Relaxed structures from a DFT study of these cases:
- Ti in place of one Ru atom in the top plane of the Al/Ru-terminated RuAl(110) surface
- Ti in place of one Ru atom 2.1 Å below the Al/Ru-terminated RuAl(110) surface
- Ti in place of one Ru atom 4.2 Å below the Al/Ru-terminated RuAl(110) surface

They can include metastable forms, forms that only their symmetry keeps from distorting, and reference structures, such as a clean host or a free molecule. Many lattices were held, and may come from another functional. Learned potentials proposed many of the starting structures, and made any amorphous part.

A slab (36 Al, 35 Ru and 1 Ti atoms), relaxed in rev-vdW-DF2 with the first 24 atoms held:
72
Lattice="8.9748 0 0 -2.9916 8.4615 0 0 0 24.1" pbc="T T F"
Ru 4.487 0 5.5
Al 1.994 0.705 5.5
Ru -0.499 1.41 5.5
Al 5.983 2.115 5.5
Ru 3.49 2.821 5.5
Al 0.997 3.526 5.5
Ru -1.496 4.231 5.5
Al 4.986 4.936 5.5
Ru 2.493 5.641 5.5
Al 0 6.346 5.5
Ru -2.493 7.051 5.5
Al 3.989 7.756 5.5
Al 0 0 7.615
Ru 6.482 0.705 7.615
Al 3.989 1.41 7.615
Ru 1.496 2.115 7.615
Al -0.997 2.821 7.615
Ru 5.485 3.526 7.615
Al 2.992 4.231 7.615
Ru 0.499 4.936 7.615
Al -1.994 5.641 7.615
Ru 4.487 6.346 7.615
Al 1.994 7.051 7.615
Ru -0.499 7.756 7.615
Al 1.994 0.705 9.665
Ru -0.5 1.418 9.73
Al 5.98 2.116 9.716
Ru 3.489 2.827 9.725
Al 0.994 3.541 9.71
Ru 7.474 4.226 9.733
Al 4.986 4.937 9.703
Ru 2.497 5.646 9.733
Al 0.002 6.331 9.71
Ru -2.492 7.046 9.725
Al 3.992 7.755 9.716
Ru 1.497 8.454 9.73
Ru 6.483 0.706 11.821
Ru 1.503 2.076 11.772
Ru 5.482 3.552 11.831
Ru 0.498 4.937 11.848
Ru 4.492 6.322 11.832
Ru -0.506 7.798 11.772
Al 4.009 1.427 11.852
Al 7.97 2.834 11.868
Al 2.979 4.234 11.868
Al -1.981 5.641 11.87
Al 2.003 7.041 11.868
Al 5.965 8.446 11.853
Al 1.047 3.379 13.793
Al -0.048 6.497 13.794
Ru 4.499 0.015 13.948
Al 1.996 0.707 13.944
Al 5.999 2.138 13.917
Al 3.975 7.738 13.918
Ru 8.467 1.4 13.95
Ru 3.507 2.83 13.959
Al 4.987 4.939 13.98
Ru 6.468 7.047 13.962
Ru -1.336 4.296 14.161
Ru 2.339 5.582 14.152
Ti 0.5 4.938 15.867
Ru 6.482 0.708 16.036
Ru 1.479 2.246 16.043
Ru -0.478 7.633 16.044
Al 0.03 0.021 16.079
Al 3.961 1.396 16.077
Al 7.965 2.658 16.128
Ru 5.562 3.471 16.056
Al 3.19 4.168 16.146
Ru 4.415 6.407 16.057
Al 2.012 7.217 16.126
Al 6.786 5.713 16.153

A slab (36 Al, 35 Ru and 1 Ti atoms), relaxed in rev-vdW-DF2 with the first 24 atoms held:
72
Lattice="8.9748 0 0 -2.9916 8.4615 0 0 0 24.1" pbc="T T F"
Ru 4.487 0 5.5
Al 1.994 0.705 5.5
Ru -0.499 1.41 5.5
Al 5.983 2.115 5.5
Ru 3.49 2.821 5.5
Al 0.997 3.526 5.5
Ru -1.496 4.231 5.5
Al 4.986 4.936 5.5
Ru 2.493 5.641 5.5
Al 0 6.346 5.5
Ru -2.493 7.051 5.5
Al 3.989 7.756 5.5
Al 0 0 7.615
Ru 6.482 0.705 7.615
Al 3.989 1.41 7.615
Ru 1.496 2.115 7.615
Al -0.997 2.821 7.615
Ru 5.485 3.526 7.615
Al 2.992 4.231 7.615
Ru 0.499 4.936 7.615
Al -1.994 5.641 7.615
Ru 4.487 6.346 7.615
Al 1.994 7.051 7.615
Ru -0.499 7.756 7.615
Ru 4.486 0.011 9.726
Al 1.99 0.701 9.712
Ru -0.499 1.41 9.716
Al 5.988 2.119 9.712
Ru 3.492 2.809 9.725
Al 0.998 3.531 9.714
Ru -1.498 4.234 9.713
Al 4.98 4.936 9.714
Ru 2.493 5.641 9.722
Al 0.006 6.345 9.714
Ru -2.491 7.047 9.714
Al 3.988 7.751 9.714
Al 0.002 0.001 11.824
Ru 6.475 0.705 11.821
Ru 1.502 2.115 11.821
Al 7.976 2.819 11.824
Ru 5.479 3.523 11.825
Al 2.996 4.218 11.814
Al -1.994 5.641 11.834
Al 1.99 7.063 11.814
Ru -0.493 7.758 11.825
Al 3.989 1.41 11.899
Ru 0.521 4.944 11.862
Ru 4.466 6.337 11.862
Al 2.01 0.699 13.924
Ru 8.476 1.409 13.934
Al 5.967 2.12 13.924
Al 0.96 3.424 13.917
Ru -1.446 4.229 13.944
Al 5.106 4.884 13.923
Al -0.12 6.397 13.923
Ru 6.432 7.052 13.944
Al 4.024 7.855 13.916
Ru 3.451 2.931 13.989
Ru 1.533 8.352 13.988
Ti 2.493 5.638 14.309
Ru 0.764 5.037 15.915
Ru 4.22 6.242 15.915
Ru 6.501 0.779 16.04
Ru 1.476 2.039 16.04
Al 6.98 5.64 16.028
Al 3.988 1.41 16.072
Al -0.925 2.88 16.055
Ru 5.539 3.507 16.055
Ru -0.555 7.774 16.055
Al 5.91 8.4 16.055
Al 3.068 3.966 16.425
Al 1.916 7.314 16.422

A slab (36 Al, 35 Ru and 1 Ti atoms), relaxed in rev-vdW-DF2 with the first 24 atoms held:
72
Lattice="8.9748 0 0 -2.9916 8.4615 0 0 0 24.1" pbc="T T F"
Ru 4.487 0 5.5
Al 1.994 0.705 5.5
Ru -0.499 1.41 5.5
Al 5.983 2.115 5.5
Ru 3.49 2.821 5.5
Al 0.997 3.526 5.5
Ru -1.496 4.231 5.5
Al 4.986 4.936 5.5
Ru 2.493 5.641 5.5
Al 0 6.346 5.5
Ru -2.493 7.051 5.5
Al 3.989 7.756 5.5
Al 0 0 7.615
Ru 6.482 0.705 7.615
Al 3.989 1.41 7.615
Ru 1.496 2.115 7.615
Al -0.997 2.821 7.615
Ru 5.485 3.526 7.615
Al 2.992 4.231 7.615
Ru 0.499 4.936 7.615
Al -1.994 5.641 7.615
Ru 4.487 6.346 7.615
Al 1.994 7.051 7.615
Ru -0.499 7.756 7.615
Al 1.995 0.705 9.718
Al 5.972 2.148 9.652
Ru 3.493 2.828 9.72
Al 0.993 3.524 9.713
Ru 7.473 4.236 9.72
Ru 2.499 5.636 9.72
Al 0.004 6.348 9.713
Ru 6.479 7.044 9.72
Al 4 7.724 9.651
Ru 4.536 0.017 9.781
Ru 8.429 1.393 9.781
Al 4.986 4.936 9.752
Al 3.853 1.453 11.833
Ru 1.462 2.131 11.845
Al -0.944 2.926 11.835
Al 3.01 4.235 11.85
Al 6.963 5.638 11.85
Al 1.94 6.944 11.835
Ru -0.464 7.743 11.845
Al -2.855 8.421 11.833
Ru 5.527 3.401 11.864
Ru 0.498 4.936 11.856
Ru 4.445 6.476 11.864
Ti 6.481 0.703 12.003
Ru 4.633 0.057 13.844
Ru 8.331 1.355 13.845
Al 1.994 0.706 13.953
Ru 3.479 2.825 13.96
Al 0.978 3.487 13.972
Ru -1.487 4.251 13.962
Al 4.986 4.937 13.972
Ru 2.485 5.622 13.962
Al 0.019 6.385 13.971
Ru -2.482 7.048 13.96
Al 5.94 2.256 14.135
Al 4.032 7.616 14.137
Ru 6.482 0.706 16.082
Al 4 1.425 16.065
Ru 1.491 2.084 16.064
Al -0.989 2.818 16.068
Al 2.958 4.2 16.084
Ru 0.498 4.937 16.051
Al -1.962 5.672 16.083
Al 1.987 7.056 16.068
Ru -0.494 7.788 16.063
Al 5.972 8.447 16.066
Ru 5.481 3.586 16.15
Ru 4.49 6.285 16.151
